Relaxed structures from a DFT study of Fe on Ga's site in GaAlAs2 (P-4m2)

They can include metastable forms and reference structures, such as a clean host or a free molecule. Learned potentials proposed many of the starting structures, and made any amorphous part.

A periodic cell (Al12As24FeGa11, charge -1, atomic moments summing to 3.5 μB), relaxed in r2SCAN:
48
Lattice="-4.0142 -8.0284 -5.6691 4.0142 -8.0284 5.6691 -8.0284 4.0142 5.6691" pbc="T T T"
Fe -4.012 -8.029 -5.667
Al -2.032 -10.049 -2.854
Al -5.991 -6.011 -2.854
Al -2.026 -6.006 -2.849
As -2.005 -12.049 -1.431
As -6.019 -8.027 -1.436
As -2.008 -8.029 -1.445
As -6.006 -4.011 -1.43
As -1.993 -4.007 -1.429
Ga -0.006 -12.05 0.023
Ga -4.009 -8.028 -0.012
Ga -0.009 -8.032 -0.01
Ga -8.031 -4.01 -0.031
Ga -3.999 -4.002 -0.006
Ga 0.003 -4.009 0.025
As 0.008 -14.067 1.393
As -4.013 -10.034 1.411
As 0 -10.026 1.419
As -8.03 -6.018 1.413
As -4.014 -6.02 1.414
As 0.001 -6.037 1.418
As -8.028 -2.011 1.419
As -4.011 -1.999 1.418
As -0.004 -1.992 1.394
Al -6.012 -10.06 2.845
Al -2.006 -10.033 2.831
Al 2 -10.011 2.847
Al -6.027 -6.025 2.828
Al -2.007 -6.027 2.831
Al -6.018 -2.002 2.829
Al -1.984 -2.016 2.821
Al 2 -6.051 2.851
As -6.033 -8.031 4.237
As -2.025 -8.03 4.244
As -6.022 -4.015 4.238
As -2.014 -4.02 4.243
As -6.024 0.001 4.24
As -6.043 -12.042 4.27
As 2.029 -8.034 4.274
Ga 0.007 -8.025 5.643
Ga -4.029 -8.03 5.669
Ga -4.016 -4.018 5.676
Ga 0.004 -4.022 5.664
Ga -4.013 -0.002 5.663
As -4.015 -6.025 7.095
As 0.003 -6.025 7.09
As -4.015 -2.008 7.095
Al -1.996 -5.998 8.515

A periodic cell (Al12As24FeGa11, charge +1), relaxed in r2SCAN:
48
Lattice="-4.0142 -8.0284 -5.6691 4.0142 -8.0284 5.6691 -8.0284 4.0142 5.6691" pbc="T T T"
Fe -4.013 -8.027 -5.636
Al -6.037 -6.043 -2.854
As -2.037 -4.034 -1.453
As -2.019 -12.026 -1.434
As -6.017 -8.033 -1.429
As -2.018 -8.037 -1.418
As -6.045 -4.027 -1.443
Ga -4.018 -12.028 0
Ga -4.023 -8.035 0.012
Ga -8.058 -4.032 0.005
Ga -4.036 -4.028 -0.011
As -0.016 -14.148 1.323
As -0.008 -1.918 1.314
As -4.025 -10.045 1.443
As 0.015 -10.037 1.442
As -8.023 -6.037 1.41
As -4.006 -6.025 1.417
As 0.022 -6.023 1.432
As -8.023 -2.009 1.403
As -4.019 -2.013 1.402
Al -6.049 -10.033 2.846
Al -2.006 -10.04 2.835
Al -10.036 -5.998 2.799
Al -6.013 -6.016 2.82
Al -1.996 -6.017 2.825
Al -10.036 -2.044 2.795
Al -6.022 -2.019 2.816
Al -2.014 -1.988 2.806
As -5.999 -8.023 4.236
As -1.968 -8.026 4.234
As -6.021 -4.016 4.231
As -1.986 -4.001 4.215
As -6.023 -0.009 4.226
As -6.179 -12.041 4.344
As 2.16 -8.028 4.353
Ga -8.015 -8.015 5.625
Ga -4.002 -3.999 5.637
Ga -8.038 -0.015 5.618
Ga -3.984 -8.028 5.658
Ga 0.025 -8.017 5.696
Ga -8.02 -4.016 5.653
Ga -4.018 -0.006 5.652
As -4.012 -6.006 7.058
As -0.028 -5.995 7.104
As -4.01 -2.012 7.074
Al -5.984 -6.026 8.507
Al -2.051 -6.022 8.512
Al -5.983 -1.998 8.513

A periodic cell (Al12As24FeGa11, charge +1, atomic moments summing to 2.2 μB), relaxed in r2SCAN:
48
Lattice="-4.0142 -8.0284 -5.6691 4.0142 -8.0284 5.6691 -8.0284 4.0142 5.6691" pbc="T T T"
Al -6.034 -6.049 -2.863
As -5.988 -4.027 -1.455
As -2.01 -4.033 -1.46
As -2.028 -12.027 -1.426
As -6.019 -8.039 -1.428
As -2.02 -8.039 -1.421
Ga -8.018 -8.041 0.011
Ga -4.023 -8.034 0.009
Ga -7.97 -4.034 -0.009
Ga -4.001 -4.026 -0.021
As -0.017 -14.113 1.332
As 0.018 -1.958 1.326
As -4.033 -10.045 1.445
As -8.001 -6.033 1.421
As -4.008 -6.022 1.412
As 0.005 -6.028 1.429
As -8.006 -2.015 1.413
As -4.02 -2.013 1.396
As -0.001 -10.017 1.451
Al -2.018 -10.029 2.841
Al -10.026 -6.003 2.798
Al -6.002 -6.019 2.832
Al -2.009 -6.014 2.824
Al -10.033 -2.048 2.786
Al -6.008 -2.024 2.827
Al -2.006 -1.983 2.789
Al -6.039 -10.039 2.876
Al 2.02 -10.017 2.855
Al 2.009 -6.016 2.851
As -2.036 -8.016 4.244
As -6.016 -4.019 4.245
As -1.997 -3.996 4.215
As -5.999 -0.019 4.241
As -6.015 -8.018 4.259
As -6.041 -12.053 4.371
As 2.018 -8.008 4.36
Ga -8.032 -7.998 5.641
Ga -8.026 -4.014 5.647
Ga -8.02 -0.023 5.621
Ga -4.019 -8.018 5.689
Ga -0.057 -8.021 5.675
Ga -4.003 -4.001 5.654
Ga -0.017 -3.998 5.669
As -4.012 -5.995 7.1
As -0.031 -6.001 7.099
As -4.011 -2.024 7.11
Al -2.028 -6.021 8.534
Fe -4.017 -4.018 11.303

A periodic cell (Al12As24FeGa11, charge +1, atomic moments summing to 3.6 μB), relaxed in r2SCAN:
48
Lattice="-4.0142 -8.0284 -5.6691 4.0142 -8.0284 5.6691 -8.0284 4.0142 5.6691" pbc="T T T"
Fe -4.014 -8.026 -5.656
Al -6.031 -6.028 -2.835
As -2.012 -12.048 -1.426
As -6.026 -8.03 -1.415
As -2.011 -8.028 -1.414
As -6.024 -4.012 -1.426
As -2.019 -4.006 -1.429
Ga -4.02 -8.03 0.001
Ga -8.024 -4.022 0.001
Ga -4.02 -4.015 -0.004
As -0.005 -14.07 1.416
As -4.018 -10.044 1.419
As 0.002 -10.036 1.43
As -8.026 -6.027 1.427
As -4.014 -6.022 1.417
As 0.003 -6.018 1.421
As -8.024 -2.004 1.421
As -4.016 -2.006 1.418
As -0.002 -1.981 1.414
Al -6.023 -10.045 2.826
Al -2.012 -10.039 2.824
Al -10.029 -6.014 2.831
Al -6.016 -6.019 2.825
Al -2.008 -6.018 2.821
Al -10.028 -2.015 2.826
Al -6.019 -2.012 2.825
Al -2.015 -2.002 2.833
As -6.011 -8.033 4.239
As -2.003 -8.028 4.234
As -6.019 -4.017 4.243
As -2.002 -4.018 4.238
As -6.016 0 4.24
As -6.06 -12.045 4.289
As 2.04 -8.025 4.286
Ga -8.02 -8.025 5.634
Ga -8.024 -4.013 5.648
Ga -8.026 0.004 5.63
Ga -4.005 -8.031 5.659
Ga -0.005 -8.03 5.663
Ga -4.007 -4.014 5.656
Ga 0 -4.015 5.661
Ga -4.016 -0.001 5.67
As -4.011 -6.021 7.081
As -0.007 -6.017 7.092
As -4.013 -2.016 7.086
Al -6.009 -6.014 8.492
Al -2.012 -6.017 8.496
Al -6.014 -2.01 8.493

A periodic cell (Al12As24FeGa11, charge -3, atomic moments summing to 2.3 μB), relaxed in r2SCAN:
48
Lattice="-4.0142 -8.0284 -5.6691 4.0142 -8.0284 5.6691 -8.0284 4.0142 5.6691" pbc="T T T"
Al -5.971 -6.013 -2.861
Al -2.055 -10.059 -2.844
Al -2.056 -5.995 -2.842
As -2.002 -12.074 -1.438
As -6.014 -8.019 -1.433
As -2.011 -8.026 -1.442
As -6.013 -3.998 -1.434
As -1.992 -3.989 -1.43
Ga -8.07 -4.002 -0.051
Ga -8.015 -8.022 0.007
Ga -4.003 -8.028 0.007
Ga -0.02 -8.032 -0.004
Fe -12.023 -4.015 0.002
Ga -4.001 -3.979 0
Ga 0 -12.098 0.05
Ga 0.006 -3.961 0.06
As 0.008 -14.138 1.386
As -4.017 -10.053 1.396
As -0.001 -10.033 1.402
As -8.045 -5.999 1.419
As -4.024 -6.005 1.408
As -0.007 -6.032 1.404
As -8.045 -2.024 1.429
As -4.01 -1.987 1.426
As 0.002 -1.92 1.391
Al -6.008 -10.084 2.842
Al -2.006 -10.021 2.82
Al -6.035 -6.032 2.827
Al -2.012 -6.04 2.824
Al -6.024 -1.986 2.827
Al -1.961 -2 2.815
Al 1.991 -9.974 2.853
Al 1.989 -6.095 2.852
As -6.027 -8.04 4.23
As -2.009 -8.032 4.24
As -6.032 -4.012 4.231
As -2.019 -4.025 4.226
As -6.021 0.012 4.243
As -6.093 -12.041 4.276
As 2.106 -8.037 4.303
Ga 0.063 -8.033 5.625
Ga -4.016 -8.036 5.676
Ga 0.003 -4.052 5.662
Ga -4.022 -4.026 5.672
As -4.022 -6.019 7.093
As 0.011 -6.044 7.087
As -4.022 -2.016 7.086
Al -1.988 -5.976 8.515

A periodic cell (Al12As24FeGa11, charge -2, atomic moments summing to 2.7 μB), relaxed in r2SCAN:
48
Lattice="-4.0142 -8.0284 -5.6691 4.0142 -8.0284 5.6691 -8.0284 4.0142 5.6691" pbc="T T T"
Al -2.047 -10.063 -2.852
Al -5.973 -6.001 -2.858
Al -2.047 -5.993 -2.851
As -2.003 -8.026 -1.452
As -1.996 -12.061 -1.429
As -6.023 -8.023 -1.438
As -6.013 -4.005 -1.421
As -1.988 -4.001 -1.424
Ga -8.065 -4.008 -0.051
Ga -4.005 -8.025 -0.021
Ga -0.017 -8.03 -0.004
Fe -12.037 -4.015 -0.004
Ga -3.998 -3.993 -0.006
Ga -0.008 -12.089 0.052
Ga 0 -3.967 0.054
As 0.008 -14.119 1.391
As -4.009 -10.031 1.403
As 0.002 -10.035 1.41
As -8.038 -6.014 1.413
As -4.017 -6.018 1.415
As -0.003 -6.025 1.409
As -8.037 -2.013 1.421
As -4.007 -1.991 1.422
As 0.002 -1.94 1.396
Al -6.004 -10.076 2.847
Al -2.002 -10.033 2.827
Al -6.035 -6.029 2.83
Al -2.005 -6.029 2.832
Al -6.022 -1.994 2.826
Al -1.964 -2.019 2.818
Al 1.992 -10 2.855
Al 1.989 -6.069 2.854
As -6.042 -8.037 4.236
As -2.022 -8.032 4.246
As -6.026 -4.012 4.238
As -2.016 -4.023 4.248
As -6.03 0.007 4.243
As -6.08 -12.044 4.266
As 2.076 -8.036 4.271
Ga 0.044 -8.028 5.614
Ga -4.035 -8.032 5.668
Ga -4.018 -4.023 5.684
Ga 0.012 -4.032 5.663
Ga -4.014 0 5.663
As -4.016 -6.032 7.101
As 0.014 -6.038 7.084
As -4.017 -2.007 7.096
Al -1.981 -5.985 8.516

A periodic cell (Al12As24FeGa11, atomic moments summing to 4.2 μB), relaxed in r2SCAN:
48
Lattice="-4.0142 -8.0284 -5.6691 4.0142 -8.0284 5.6691 -8.0284 4.0142 5.6691" pbc="T T T"
Fe -4.013 -8.027 -5.658
Al -2.013 -10.038 -2.842
Al -6.018 -6.018 -2.839
As -2.009 -12.043 -1.426
As -6.019 -8.03 -1.431
As -2.012 -8.027 -1.432
As -6.024 -4.011 -1.429
As -2.01 -4.01 -1.428
Ga -4.015 -8.029 -0.003
Ga -8.028 -4.018 0.002
Ga -4.015 -4.013 -0.003
As -0.002 -14.055 1.403
As -4.015 -10.038 1.417
As 0.002 -10.032 1.422
As -8.028 -6.028 1.418
As -4.013 -6.022 1.415
As 0.002 -6.027 1.419
As -8.027 -2.006 1.419
As -4.015 -2.008 1.416
As -0.002 -2.001 1.401
Al -6.02 -10.043 2.835
Al -2.008 -10.035 2.83
Al -6.019 -6.021 2.828
Al -2.007 -6.021 2.829
Al -10.04 -2.003 2.825
Al -6.019 -2.011 2.83
Al -2.005 -2.011 2.829
As -6.015 -8.029 4.236
As -2.007 -8.028 4.237
As -6.021 -4.017 4.24
As -2.008 -4.017 4.24
As -6.018 -0.004 4.236
As -6.048 -12.043 4.267
As 2.032 -8.026 4.268
Ga -8.023 -8.023 5.658
Ga -4.012 -8.028 5.667
Ga -0.001 -8.029 5.667
Ga -8.03 -4.015 5.657
Ga -4.013 -4.015 5.667
Ga -0.001 -4.016 5.666
Ga -8.024 -0.006 5.657
Ga -4.013 -0.003 5.663
As -4.012 -6.021 7.085
As -0.003 -6.019 7.089
As -4.013 -2.01 7.086
Al -6.015 -6.013 8.505
Al -2.008 -6.017 8.506
Al -6.017 -2.01 8.505

A periodic cell (Al24As48FeGa23, charge +1, atomic moments summing to 3.6 μB), relaxed in r2SCAN:
96
Lattice="8.0284 0 -11.3381 4.0142 12.0426 -5.6691 8.0284 4.0142 11.3381" pbc="T T T"
As 10.043 8.042 -12.769
As 14.054 12.048 -12.759
As 10.042 12.051 -12.766
Ga 12.045 8.039 -11.342
Ga 12.043 12.044 -11.339
As 8.038 1.968 -9.953
As 8.034 6.025 -9.926
As 12.047 6.026 -9.929
As 8.039 10.045 -9.922
As 12.046 10.04 -9.918
As 16.057 14.056 -9.92
Al 10.026 2.01 -8.507
Al 10.041 6.015 -8.511
Al 10.039 10.027 -8.501
Al 14.054 10.029 -8.508
Al 14.052 14.045 -8.507
As 6.018 4.007 -7.089
As 10.035 4.014 -7.091
As 6.026 8.023 -7.091
As 10.039 8.018 -7.092
As 14.048 8.022 -7.096
As 6.01 12.021 -7.07
As 10.032 12.038 -7.097
As 14.043 12.036 -7.097
Ga 8.027 4.008 -5.674
Ga 12.043 4.014 -5.675
Ga 8.033 8.03 -5.674
Ga 12.045 8.023 -5.672
Ga 8.033 12.045 -5.661
Ga 12.04 12.047 -5.674
Ga 16.05 12.039 -5.68
As 8.038 6.019 -4.26
As 12.043 6.016 -4.251
As 4.034 10.048 -4.28
As 8.033 10.034 -4.25
As 12.041 10.036 -4.259
As 16.053 10.03 -4.255
As 12.039 14.054 -4.257
As 16.059 14.05 -4.266
As 4.008 1.999 -4.24
As 8.03 2.005 -4.25
As 4.015 6.015 -4.238
Al 18.062 14.072 -2.856
Al 6.022 2.007 -2.835
Al 6.034 6.023 -2.845
Al 10.038 6.02 -2.839
Al 14.045 6.017 -2.837
Al 6.028 10.044 -2.834
Al 10.041 10.034 -2.838
Al 14.044 10.036 -2.844
Al 18.053 10.042 -2.839
Al 14.047 14.049 -2.85
As 2.006 4.012 -1.413
As 6.022 4.016 -1.427
As 10.034 4.011 -1.43
As 14.08 4.005 -1.402
As 6.021 8.027 -1.428
As 10.035 8.026 -1.429
As 14.043 8.023 -1.428
As 10.034 12.042 -1.429
As 14.044 12.042 -1.431
Ga 4.019 4.015 -0.003
Ga 8.029 4.02 -0.006
Ga 12.038 4.025 -0.011
Ga 8.031 8.032 -0.007
Ga 12.034 8.034 -0.004
Ga 16.042 8.036 -0.012
Ga 8.034 12.048 -0.001
Ga 12.037 12.046 -0.007
Ga 16.046 12.055 -0.011
As 4.009 2.011 1.423
As 8.028 6.026 1.412
As 12.048 6.025 1.413
As 8.031 10.039 1.413
As 12.043 10.041 1.415
As 12.043 14.057 1.414
Al 6.021 2.007 2.829
Al 6.022 6.019 2.826
Al 10.034 6.024 2.823
Al 14.055 6.027 2.819
Al 10.033 10.035 2.827
Al 14.046 10.031 2.826
Al 14.046 14.041 2.823
Al 10.035 14.051 2.827
As 6.018 4.014 4.238
As 10.037 4.014 4.231
As 10.03 8.026 4.242
As 10.034 12.042 4.244
Ga 8.025 4.013 5.65
Ga 12.035 4.017 5.658
Ga 8.02 8.024 5.663
Ga 12.027 8.031 5.667
Ga 12.039 12.032 5.653
Fe 12.048 16.052 5.657
As 8.024 6.01 7.084
Al 10.014 6.023 8.509

A periodic cell (Al24As48FeGa23, charge -2, atomic moments summing to 2.8 μB), relaxed in r2SCAN:
96
Lattice="8.0284 0 -11.3381 4.0142 12.0426 -5.6691 8.0284 4.0142 11.3381" pbc="T T T"
Al 10.088 10.017 -14.193
As 10.027 8.019 -12.758
As 10.04 12.041 -12.776
As 14.042 12.037 -12.782
Ga 12.041 12.044 -11.356
Ga 8.031 3.978 -11.283
Ga 8.034 8.03 -11.331
Ga 12.039 8.025 -11.345
Ga 8.051 12.044 -11.343
As 8.028 1.96 -9.94
As 8.025 6.036 -9.913
As 12.042 6.021 -9.914
As 8.03 10.039 -9.923
As 12.047 10.04 -9.918
As 16.059 14.044 -9.922
Al 6.07 2.02 -8.524
Al 9.989 2.021 -8.524
Al 6.028 6.038 -8.49
Al 10.028 6.023 -8.503
Al 10.034 10.042 -8.512
Al 14.056 10.037 -8.508
Al 6.04 10.084 -8.478
As 6.013 4.022 -7.091
As 10.045 4.021 -7.084
As 6.008 8.046 -7.088
As 10.027 8.036 -7.093
As 14.053 8.033 -7.087
As 5.969 12.046 -7.063
As 10.053 12.046 -7.093
As 14.064 12.045 -7.088
Ga 4.023 4.019 -5.662
Ga 8.024 4.02 -5.678
Ga 12.041 4.023 -5.658
Ga 8.011 8.046 -5.67
Ga 12.032 8.031 -5.674
Ga 7.99 12.042 -5.725
Ga 12.051 12.049 -5.676
Ga 16.082 12.055 -5.665
Ga 4.02 8.073 -5.609
As 4.02 2.014 -4.257
As 8.029 2.011 -4.251
As 4.016 10.098 -4.274
As 4.007 6.016 -4.241
As 8.024 6.03 -4.249
As 12.041 6.04 -4.244
As 12.046 10.043 -4.244
As 16.062 10.041 -4.242
As 8.015 10.052 -4.245
As 12.045 14.053 -4.237
As 16.074 14.063 -4.243
Al 5.974 10.013 -2.859
Al 2.03 1.96 -2.811
Al 6.022 2.004 -2.84
Al 10.037 2.011 -2.84
Al 2.012 6.001 -2.818
Al 6.014 6.015 -2.834
Al 10.029 6.021 -2.834
Al 14.038 5.977 -2.806
Al 10.021 10.031 -2.846
Al 14.055 10.021 -2.823
Al 14.069 14.048 -2.84
As 1.991 3.998 -1.417
As 6.01 4.01 -1.415
As 10.021 4.016 -1.42
As 14.102 4.014 -1.392
As 6.03 8.02 -1.412
As 10.043 8.031 -1.413
As 14.065 8.02 -1.416
As 10.035 12.038 -1.421
As 14.049 12.042 -1.419
Fe 0.003 0.006 -0.003
Ga 3.994 3.998 0.002
Ga 8.019 4.011 -0.004
Ga 12.083 4.014 -0.049
Ga 8.031 8.02 0.006
Ga 12.062 8.016 0.008
Ga 8.007 12.048 -0.019
Ga 12.043 12.055 0.013
As 4 1.997 1.423
As 8.032 6.016 1.436
As 12.057 6.012 1.428
As 8.039 10.042 1.421
As 12.047 10.038 1.427
As 12.046 14.057 1.441
Al 6.004 2.003 2.827
Al 6.018 6.017 2.841
Al 10.055 6.016 2.834
Al 10.042 10.048 2.848
Al 10.023 14.094 2.86
As 6.026 4.01 4.254
As 10.042 4.012 4.253
As 10.038 8.028 4.251
As 10.057 12.055 4.252
Ga 8.036 4.017 5.686
Ga 8.035 8.017 5.686
As 8.033 6.022 7.114

A periodic cell (Al24As48FeGa23, charge -1, atomic moments summing to 3.5 μB), relaxed in r2SCAN:
96
Lattice="8.0284 0 -11.3381 4.0142 12.0426 -5.6691 8.0284 4.0142 11.3381" pbc="T T T"
Al 10.068 10.032 -14.189
As 10.035 8.027 -12.765
As 10.041 12.047 -12.774
As 14.045 12.039 -12.777
Ga 8.025 4.009 -11.307
Ga 8.032 8.033 -11.339
Ga 12.042 8.029 -11.343
Ga 8.041 12.041 -11.343
Ga 12.043 12.044 -11.35
As 8.026 1.998 -9.936
As 8.025 6.036 -9.911
As 12.044 6.022 -9.917
As 8.034 10.035 -9.922
As 12.049 10.039 -9.92
As 16.058 14.05 -9.918
Al 6.049 2.022 -8.517
Al 10.006 2.016 -8.516
Al 6.021 6.035 -8.496
Al 10.035 6.03 -8.504
Al 10.041 10.038 -8.51
Al 14.056 10.039 -8.506
Al 6.038 10.065 -8.489
As 6.016 4.023 -7.092
As 10.037 4.022 -7.091
As 6.02 8.041 -7.088
As 10.034 8.035 -7.091
As 14.051 8.034 -7.088
As 6.013 12.039 -7.064
As 10.055 12.044 -7.097
As 14.059 12.044 -7.088
Ga 4.017 4.013 -5.666
Ga 8.025 4.014 -5.676
Ga 12.042 4.018 -5.668
Ga 8.023 8.037 -5.669
Ga 12.038 8.03 -5.67
Ga 8.027 12.045 -5.696
Ga 12.051 12.044 -5.669
Ga 16.072 12.047 -5.666
Ga 4.023 8.036 -5.636
As 4.017 2.005 -4.251
As 8.028 2.006 -4.251
As 8.027 6.021 -4.252
As 4.022 10.05 -4.269
As 16.07 14.059 -4.252
As 4.011 6.009 -4.242
As 12.036 6.027 -4.25
As 8.023 10.043 -4.248
As 12.048 10.036 -4.243
As 16.058 10.035 -4.244
As 12.042 14.05 -4.241
Al 2.018 1.977 -2.816
Al 6.023 2.01 -2.837
Al 10.034 2.007 -2.839
Al 2.008 6.008 -2.824
Al 6.021 6.016 -2.836
Al 10.03 6.028 -2.836
Al 14.034 5.997 -2.818
Al 5.997 10.02 -2.848
Al 10.029 10.039 -2.841
Al 14.053 10.032 -2.824
Al 14.063 14.054 -2.841
As 1.999 4.001 -1.414
As 6.017 4.014 -1.417
As 10.016 4.016 -1.431
As 14.059 4.022 -1.396
As 6.026 8.021 -1.418
As 10.037 8.035 -1.419
As 14.053 8.023 -1.419
As 10.033 12.043 -1.42
As 14.047 12.051 -1.42
Fe 0.001 0.003 0.001
Ga 4.006 4.007 0.003
Ga 8.022 4.014 0
Ga 12.042 4.019 -0.032
Ga 8.028 8.024 0.003
Ga 12.048 8.022 0.005
Ga 8.015 12.048 -0.01
Ga 12.04 12.051 0.011
As 4.002 2.001 1.422
As 8.027 6.019 1.428
As 12.049 6.015 1.425
As 8.036 10.039 1.42
As 12.04 10.036 1.425
As 12.046 14.056 1.437
Al 6.01 2.007 2.831
Al 6.019 6.024 2.839
Al 10.043 6.02 2.833
Al 10.037 10.048 2.846
Al 10.03 14.082 2.853
As 6.026 4.014 4.248
As 10.038 4.015 4.25
As 10.034 8.029 4.248
As 10.049 12.057 4.254
Ga 8.032 4.017 5.68
Ga 8.03 8.019 5.681
As 8.028 6.017 7.11

A periodic cell (Al24As48FeGa23, atomic moments summing to 4.2 μB), relaxed in r2SCAN:
96
Lattice="8.0284 0 -11.3381 4.0142 12.0426 -5.6691 8.0284 4.0142 11.3381" pbc="T T T"
Al 10.043 10.035 -14.177
As 10.035 8.028 -12.761
As 10.036 12.042 -12.762
As 14.046 12.043 -12.763
Fe 8.03 0.003 -11.334
Ga 8.03 4.021 -11.339
Ga 12.041 8.028 -11.339
Ga 8.03 12.039 -11.337
Ga 12.041 12.043 -11.338
As 8.027 1.997 -9.933
As 8.03 6.025 -9.912
As 12.045 6.02 -9.916
As 8.028 10.033 -9.914
As 12.045 10.035 -9.917
As 16.06 14.047 -9.916
Al 6.028 2.009 -8.505
Al 10.029 2.008 -8.509
Al 6.021 6.024 -8.503
Al 10.038 6.022 -8.503
Al 6.02 10.043 -8.5
Al 10.038 10.037 -8.505
Al 14.051 10.036 -8.504
As 6.025 4.018 -7.091
As 10.035 4.014 -7.093
As 6.025 8.032 -7.091
As 10.034 8.031 -7.092
As 14.05 8.029 -7.09
As 6.004 12.042 -7.072
As 10.035 12.044 -7.091
As 14.05 12.043 -7.09
Ga 8.029 4.012 -5.668
Ga 12.04 4.013 -5.667
Ga 4.016 8.029 -5.671
Ga 8.029 8.029 -5.668
Ga 12.041 8.027 -5.67
Ga 8.026 12.043 -5.668
Ga 12.042 12.042 -5.67
Ga 16.056 12.041 -5.668
As 4.016 2.008 -4.25
As 4.015 10.051 -4.264
As 8.03 2.006 -4.245
As 4.016 6.02 -4.248
As 8.028 6.02 -4.247
As 12.044 6.021 -4.247
As 8.028 10.035 -4.246
As 12.043 10.034 -4.247
As 16.056 10.034 -4.245
As 12.044 14.049 -4.248
As 16.06 14.05 -4.248
Al 2.011 1.999 -2.832
Al 6.021 2.008 -2.835
Al 10.038 2.008 -2.835
Al 2.009 6.021 -2.835
Al 6.022 6.021 -2.834
Al 10.036 6.022 -2.835
Al 14.051 6.015 -2.83
Al 6.016 10.035 -2.839
Al 10.036 10.037 -2.834
Al 14.049 10.034 -2.832
Al 14.052 14.051 -2.835
As 2.009 4.012 -1.425
As 6.02 4.013 -1.421
As 10.032 4.015 -1.423
As 14.069 4.015 -1.403
As 6.02 8.029 -1.422
As 10.034 8.029 -1.422
As 14.05 8.026 -1.42
As 10.034 12.044 -1.421
As 14.049 12.044 -1.421
Ga 4.012 4.012 0.001
Ga 8.026 4.015 0.001
Ga 12.043 4.015 -0.004
Ga 8.027 8.028 0
Ga 12.041 8.028 0
Ga 8.024 12.043 -0.004
Ga 12.041 12.042 0.001
Ga 16.055 12.043 -0.001
As 4.015 2.007 1.424
As 8.031 6.022 1.423
As 12.047 6.021 1.421
As 8.03 10.036 1.421
As 12.041 10.035 1.423
As 12.043 14.051 1.421
Al 6.023 2.008 2.836
Al 6.023 6.022 2.836
Al 10.04 6.022 2.835
Al 10.035 10.038 2.836
Al 10.038 14.058 2.839
As 6.019 4.016 4.249
As 10.038 4.015 4.248
As 10.034 8.03 4.248
As 10.035 12.046 4.248
Ga 8.029 4.016 5.668
Ga 8.027 8.027 5.672
Ga 12.043 8.03 5.665
As 8.03 6.019 7.094

A periodic cell (Al24As48FeGa23, charge -2, atomic moments summing to 2.7 μB), relaxed in r2SCAN:
96
Lattice="8.0284 0 -11.3381 4.0142 12.0426 -5.6691 8.0284 4.0142 11.3381" pbc="T T T"
Al 10.083 10.019 -14.198
As 10.03 8.025 -12.758
As 10.037 12.042 -12.784
As 14.045 12.04 -12.779
Ga 12.038 12.042 -11.359
Fe 8.028 0.002 -11.337
Ga 8.03 3.976 -11.278
Ga 8.037 8.03 -11.33
Ga 12.043 8.021 -11.346
Ga 8.055 12.044 -11.34
As 8.029 1.954 -9.941
As 8.024 6.033 -9.912
As 12.039 6.017 -9.911
As 8.033 10.036 -9.923
As 12.05 10.034 -9.923
As 16.056 14.042 -9.924
Al 6.07 2.026 -8.526
Al 9.991 2.021 -8.528
Al 6.028 6.041 -8.488
Al 10.026 6.027 -8.498
Al 10.039 10.05 -8.513
Al 14.054 10.038 -8.501
Al 6.04 10.085 -8.48
As 6.016 4.024 -7.091
As 10.043 4.017 -7.088
As 6.006 8.049 -7.088
As 10.028 8.044 -7.096
As 14.053 8.028 -7.084
As 5.963 12.043 -7.063
As 10.047 12.045 -7.083
As 14.073 12.05 -7.088
Ga 4.025 4.018 -5.661
Ga 8.027 4.023 -5.677
Ga 12.035 4.024 -5.657
Ga 8.011 8.045 -5.672
Ga 12.031 8.03 -5.673
Ga 7.982 12.044 -5.72
Ga 12.056 12.044 -5.678
Ga 16.087 12.052 -5.66
Ga 4.017 8.072 -5.612
As 4.016 2.012 -4.253
As 8.03 2.007 -4.257
As 4.016 10.091 -4.273
As 4.01 6.014 -4.244
As 8.019 6.03 -4.246
As 12.045 6.037 -4.243
As 8.022 10.047 -4.247
As 12.044 10.038 -4.245
As 16.06 10.035 -4.238
As 12.046 14.048 -4.244
As 16.069 14.064 -4.247
Al 5.978 10.021 -2.861
Al 2.025 1.96 -2.809
Al 6.022 2 -2.841
Al 10.036 2.017 -2.84
Al 2.014 6.006 -2.818
Al 6.011 6.017 -2.828
Al 10.03 6.019 -2.836
Al 14.04 5.981 -2.803
Al 10.025 10.035 -2.839
Al 14.051 10.025 -2.82
Al 14.066 14.051 -2.838
As 1.988 3.999 -1.419
As 6.005 4.005 -1.419
As 10.022 4.016 -1.415
As 14.106 4.014 -1.396
As 6.033 8.028 -1.417
As 10.042 8.026 -1.417
As 14.065 8.02 -1.414
As 10.036 12.046 -1.422
As 14.051 12.044 -1.418
Ga 12.087 4.017 -0.052
Ga 3.99 3.999 0.002
Ga 8.015 4.011 -0.005
Ga 8.031 8.02 0.007
Ga 12.061 8.019 0.008
Ga 8.011 12.045 -0.015
Ga 12.044 12.054 0.013
As 4.006 1.995 1.425
As 8.037 6.013 1.434
As 12.057 6.01 1.424
As 8.033 10.037 1.423
As 12.047 10.037 1.428
As 12.044 14.051 1.44
Al 6.01 2.011 2.829
Al 6.02 6.018 2.84
Al 10.057 6.02 2.836
Al 10.04 10.05 2.846
Al 10.022 14.095 2.858
As 10.055 12.056 4.249
As 6.024 4.015 4.259
As 10.046 4.014 4.254
As 10.04 8.031 4.25
Ga 8.039 4.013 5.686
Ga 8.037 8.017 5.686
As 8.03 6.018 7.11
